Relaxed structures from a DFT study of the reaction C2H5* → C2H4 + H* at a full inhibitor layer of iodoethane (bound by EtI → C2H5* + I*; 1.7 per nm²) on amorphous HfO2 with 6.7 OH per nm²

They can include metastable forms and reference structures, such as a clean host or a free molecule. Learned potentials proposed many of the starting structures, and made any amorphous part.

A slab (C4H24Hf28I2O63), relaxed in r2SCAN+rVV10 with the first 49 atoms held:
121
Lattice="11.0452 0 0 -0.3012 10.8186 0 0 0 30" pbc="T T F"
H 3.936 6.808 6
O 4.147 7.473 6.655
H 0.503 1.544 7.021
H 2.618 3.776 7.005
O 1.034 0.885 7.479
O 1.971 3.436 7.627
H 6.892 8.544 7.691
O 1.544 9.102 7.87
O 9.528 8.735 8.066
Hf 3.057 7.979 8.209
H 4.377 10.627 8.22
O 2.018 6.307 8.3
O 4.565 9.685 8.312
O 6.901 8.257 8.61
Hf -0.088 9.996 8.559
O 10.165 4.413 8.75
Hf 2.333 1.742 8.914
O 4.261 1.958 8.916
Hf 1.026 4.792 8.981
H 6.879 6.044 8.958
O 9.872 0.572 9.287
O 6.962 5.309 9.578
O 7.571 2.533 9.751
Hf 8.725 8.243 9.782
O 1.72 0.124 9.932
Hf 5.617 9.168 10.042
O 1.548 3.061 10.13
Hf 8.717 4.309 10.109
O 3.958 7.954 10.117
Hf 5.618 2.347 10.356
O 9.403 6.454 10.389
O 10.53 9.066 10.431
O 5.564 0.263 10.567
Hf 8.797 1.012 10.78
O 7.66 9.826 10.836
O 0.983 5.385 10.872
O 5.046 4.194 10.951
O 6.887 7.56 10.973
O 9.74 2.813 11.216
Hf 6.206 5.764 11.69
O 1.466 8.172 11.661
Hf 0.733 10.249 11.7
Hf -0.152 6.857 11.828
Hf 0.517 3.438 11.92
O 7.726 4.499 11.956
O 4.279 2.079 12.061
O 6.846 1.814 12.203
Hf 3.387 7.977 12.179
O 5.192 9.052 12.168
O 10.02 0.162 12.216
O 1.024 1.497 12.365
O 4.157 6.149 12.359
O 10.301 5.061 12.627
O 2.78 10.193 12.567
Hf 5.246 0.34 12.655
Hf 4.027 3.938 12.801
O 9.382 8.096 12.793
Hf 7.337 8.704 12.784
O 2.05 4.107 13.159
O 6.758 6.87 13.447
Hf 7.431 3.192 13.587
O 5.775 4.396 13.591
O 6.722 10.461 13.6
O 0.449 9.845 13.758
Hf 10.746 1.049 13.969
O 0.414 6.879 13.973
O 8.826 1.775 14.14
O -0.045 3.134 14.173
O 2.95 8.129 14.285
O 4.454 0.158 14.507
O 3.827 2.756 14.592
Hf 10.285 5.112 14.617
Hf 10.048 8.576 14.696
Hf 2.309 10.163 14.67
O 8.296 4.742 14.78
O 7.902 8.622 14.909
O 6.457 1.977 14.976
H 5.556 5.199 14.99
O 1.53 1.188 15.064
Hf 1.893 3.272 15.062
Hf 7.859 0.378 15.281
O 3.289 5.163 15.28
Hf 7.508 6.599 15.331
O 9.524 10.494 15.268
Hf 1.999 6.696 15.362
O 9.541 6.804 15.645
O 0.834 4.956 15.832
O 5.744 5.634 15.878
Hf 4.727 1.593 15.972
O 0.917 8.607 16.059
O 6.256 0.108 16.64
O 3.091 10.808 16.664
O 2.953 3.004 16.932
H 5.623 10.094 16.989
Hf 4.206 4.904 17.122
O 2.908 6.693 17.226
H 0.753 0.135 17.339
H 2.73 0.195 17.331
O 5.417 3.167 17.257
H 6.385 3.224 17.361
O 7.274 7.124 17.38
I 8.947 2.205 17.512
C 0.827 8.815 17.495
H 8.869 8.342 17.75
H 10.066 10.033 17.667
H 2.543 2.902 17.81
H 6.461 6.618 17.917
H 0.34 7.936 17.934
H 1.85 8.862 17.877
C 0.087 10.076 17.88
H 2.647 6.94 18.118
H 9.598 6.002 18.243
C 8.224 7.664 18.311
O 5.436 5.96 18.403
C 9.024 6.568 18.978
H 7.673 8.263 19.042
H 0.203 10.25 18.953
H 5.29 5.899 19.35
H 8.367 5.872 19.504
H 9.715 6.996 19.708
I 2.817 4.512 19.777

A slab (C2H20Hf28I2O63), relaxed in r2SCAN+rVV10 with the first 49 atoms held:
115
Lattice="11.0452 0 0 -0.3012 10.8186 0 0 0 30" pbc="T T F"
H 3.936 6.808 6
O 4.147 7.473 6.655
H 0.503 1.544 7.021
H 2.618 3.776 7.005
O 1.034 0.885 7.479
O 1.971 3.436 7.627
H 6.892 8.544 7.691
O 1.544 9.102 7.87
O 9.528 8.735 8.066
Hf 3.057 7.979 8.209
H 4.377 10.627 8.22
O 2.018 6.307 8.3
O 4.565 9.685 8.312
O 6.901 8.257 8.61
Hf -0.088 9.996 8.559
O 10.165 4.413 8.75
Hf 2.333 1.742 8.914
O 4.261 1.958 8.916
Hf 1.026 4.792 8.981
H 6.879 6.044 8.958
O 9.872 0.572 9.287
O 6.962 5.309 9.578
O 7.571 2.533 9.751
Hf 8.725 8.243 9.782
O 1.72 0.124 9.932
Hf 5.617 9.168 10.042
O 1.548 3.061 10.13
Hf 8.717 4.309 10.109
O 3.958 7.954 10.117
Hf 5.618 2.347 10.356
O 9.403 6.454 10.389
O 10.53 9.066 10.431
O 5.564 0.263 10.567
Hf 8.797 1.012 10.78
O 7.66 9.826 10.836
O 0.983 5.385 10.872
O 5.046 4.194 10.951
O 6.887 7.56 10.973
O 9.74 2.813 11.216
Hf 6.206 5.764 11.69
O 1.466 8.172 11.661
Hf 0.733 10.249 11.7
Hf -0.152 6.857 11.828
Hf 0.517 3.438 11.92
O 7.726 4.499 11.956
O 4.279 2.079 12.061
O 6.846 1.814 12.203
Hf 3.387 7.977 12.179
O 5.192 9.052 12.168
O 10.02 0.154 12.219
O 1.022 1.497 12.362
O 4.159 6.14 12.363
Hf 5.254 0.339 12.643
O 10.306 5.06 12.637
O 2.773 10.192 12.559
Hf 4.039 3.929 12.819
O 9.393 8.084 12.772
Hf 7.349 8.716 12.763
O 2.062 4.072 13.16
O 6.723 6.907 13.473
Hf 7.466 3.181 13.604
O 5.789 4.363 13.609
O 6.724 10.478 13.551
O 0.458 9.838 13.759
Hf 10.753 1.05 13.969
O 0.405 6.886 13.977
O 8.836 1.743 14.144
O -0.056 3.14 14.186
O 2.939 8.123 14.272
O 4.465 0.094 14.493
Hf 10.243 5.127 14.628
O 3.842 2.734 14.679
Hf 10.054 8.578 14.689
Hf 2.306 10.152 14.664
O 8.279 4.738 14.787
O 7.949 8.733 14.824
O 6.478 1.928 14.977
H 5.737 4.945 15.023
O 1.53 1.19 15.063
Hf 1.875 3.26 15.065
O 3.301 5.156 15.231
Hf 7.9 0.282 15.252
O 9.592 10.512 15.306
Hf 1.995 6.698 15.35
Hf 7.434 6.711 15.374
O 9.477 6.831 15.642
O 0.831 4.985 15.825
O 5.848 5.392 15.936
Hf 4.796 1.482 15.956
O 0.921 8.522 16.081
O 6.004 10.804 16.59
O 3.039 10.802 16.653
O 6.769 7.747 16.949
H 5.851 9.899 16.902
O 2.804 3.14 16.994
Hf 4.195 4.822 17.013
O 3.118 6.698 17.172
H 2.644 0.272 17.253
O 5.328 3.033 17.336
H 6.304 3.051 17.42
I 8.851 2.246 17.541
C 0.777 8.605 17.528
H -0.174 10.556 17.551
H 6.263 7.35 17.663
H 9.744 9.203 17.665
H 2.352 3.11 17.851
H 0.558 7.597 17.905
H 1.744 8.921 17.933
C 10.735 9.555 17.964
H 2.87 6.992 18.055
H 6.6 5.196 18.513
O 5.733 5.623 18.569
H 10.737 9.624 19.053
H 5.343 5.406 19.441
I 2.957 4.754 19.838
